Relaxed structures: Im-3m Fe(110) on Pca21 HfO2(110)

6 cells of Fe(110) on 1 of HfO2(110), with [1-1-1] along [001]; the film is strained by +3.5% and +1.9% in the plane and −3.0% along its normal. The learned potential PET-MAD placed the film on the substrate, for up to three pairs of terminations. DFT then relaxed up to 6 Å on each side of the interface, with the rest of the substrate held and the rest of the film rigid, and the same atoms of each slab alone.

The strained slab of Im-3m Fe(110) alone (Fe36), relaxed in r2SCAN+rVV10:
36
Lattice="5.0371 0 0 0 7.2403 0 0 0 23.04" pbc="T T F"
Fe 1.385 0.82 6.655
Fe 3.903 0.82 6.655
Fe 2.224 3.233 6.655
Fe 4.743 3.233 6.655
Fe 0.545 5.647 6.655
Fe 3.064 5.647 6.655
Fe 0.545 2.026 8.57
Fe 3.064 2.026 8.57
Fe 1.385 4.44 8.57
Fe 3.903 4.44 8.57
Fe 2.224 6.853 8.57
Fe 4.743 6.853 8.57
Fe 1.385 0.82 10.542
Fe 3.903 0.82 10.542
Fe 2.224 3.233 10.542
Fe 4.743 3.233 10.542
Fe 0.545 5.647 10.542
Fe 3.064 5.647 10.542
Fe 0.545 2.027 12.499
Fe 3.064 2.027 12.499
Fe 1.385 4.44 12.499
Fe 3.903 4.44 12.499
Fe 2.224 6.853 12.499
Fe 4.743 6.853 12.499
Fe 1.385 0.82 14.458
Fe 3.903 0.82 14.458
Fe 2.224 3.233 14.458
Fe 4.743 3.233 14.458
Fe 0.545 5.647 14.458
Fe 3.064 5.647 14.458
Fe 0.545 2.027 16.417
Fe 3.064 2.027 16.417
Fe 1.385 4.44 16.417
Fe 3.903 4.44 16.417
Fe 2.224 6.853 16.417
Fe 4.743 6.853 16.417

The interface (Fe36Hf20O40), relaxed in r2SCAN+rVV10:
96
Lattice="5.0371 0 0 0 7.2403 0 0 0 43.2" pbc="T T F"
O 2.795 5.448 7.053
Hf 2.341 3.586 7.819
O 1.345 1.646 7.94
O 3.802 1.599 7.937
Hf 2.594 7.216 7.987
O 0.573 4.338 8.098
O 1.236 6.777 9.44
O 3.14 4.017 9.524
Hf 0.006 1.331 9.563
O 3.785 6.713 9.594
Hf 0.004 5.002 9.88
O 0.665 3.06 10.401
O 3.188 1.602 10.756
Hf 2.492 6.926 11.338
Hf 2.506 3.368 11.469
O 0.689 0.696 11.646
O 1.266 5.207 11.592
O 3.778 5.075 11.694
O 3.213 0.195 13.143
O 1.261 3.036 13.107
O 3.779 2.921 13.217
Hf 0.003 4.745 13.363
Hf 0.003 1.247 13.491
O 0.694 6.545 13.997
O 3.213 5.05 14.429
Hf 2.522 3.107 14.935
Hf 2.522 6.85 15.063
O 1.261 1.434 15.209
O 3.779 1.319 15.319
O 0.694 4.16 15.284
O 1.261 6.509 16.724
O 3.213 3.668 16.76
O 3.779 6.394 16.835
Hf 0.003 0.978 16.98
Hf 0.003 4.721 17.108
O 0.694 2.778 17.614
O 3.213 1.283 18.046
Hf 2.522 6.581 18.553
Hf 2.522 3.083 18.68
O 1.261 4.907 18.826
O 0.694 0.393 18.901
O 3.779 4.792 18.936
O 1.269 2.735 20.329
O 3.199 7.136 20.387
O 3.781 2.633 20.456
Hf 0.003 4.433 20.577
Hf 5.026 0.953 20.708
O 0.661 6.233 21.255
O 3.235 4.759 21.709
Hf 2.521 2.837 22.227
Hf 2.486 6.558 22.347
O 1.255 1.137 22.427
O 0.676 3.774 22.486
O 3.74 1.07 22.574
O 1.187 6.175 23.97
O 3.714 6.194 24.031
Hf 5.033 0.579 24.096
O 3.086 3.454 24.082
Hf 4.867 4.509 24.15
O 0.514 2.355 25.063
Fe 2.774 3.743 26.095
Fe 1.095 6.155 26.316
Fe 3.623 6.275 26.278
Fe 1.924 1.36 26.4
Fe 4.412 1.374 26.54
Fe 0.274 3.75 26.556
Fe 0.286 0.148 28.344
Fe 2.792 0.181 28.324
Fe 1.959 4.989 28.282
Fe 4.459 5.043 28.324
Fe 1.119 2.569 28.411
Fe 3.602 2.643 28.358
Fe 1.98 1.383 30.325
Fe 4.489 1.399 30.305
Fe 0.267 3.829 30.304
Fe 2.785 3.829 30.305
Fe 1.138 6.217 30.299
Fe 3.647 6.229 30.302
Fe 0.291 0.199 32.26
Fe 2.81 0.199 32.26
Fe 1.131 2.612 32.26
Fe 3.649 2.612 32.26
Fe 1.97 5.026 32.26
Fe 4.489 5.026 32.26
Fe 1.97 1.405 34.219
Fe 4.489 1.405 34.219
Fe 0.291 3.819 34.219
Fe 2.81 3.819 34.219
Fe 1.131 6.232 34.219
Fe 3.649 6.232 34.219
Fe 0.291 0.199 36.178
Fe 2.81 0.199 36.178
Fe 1.131 2.612 36.178
Fe 3.649 2.612 36.178
Fe 1.97 5.026 36.178
Fe 4.489 5.026 36.178
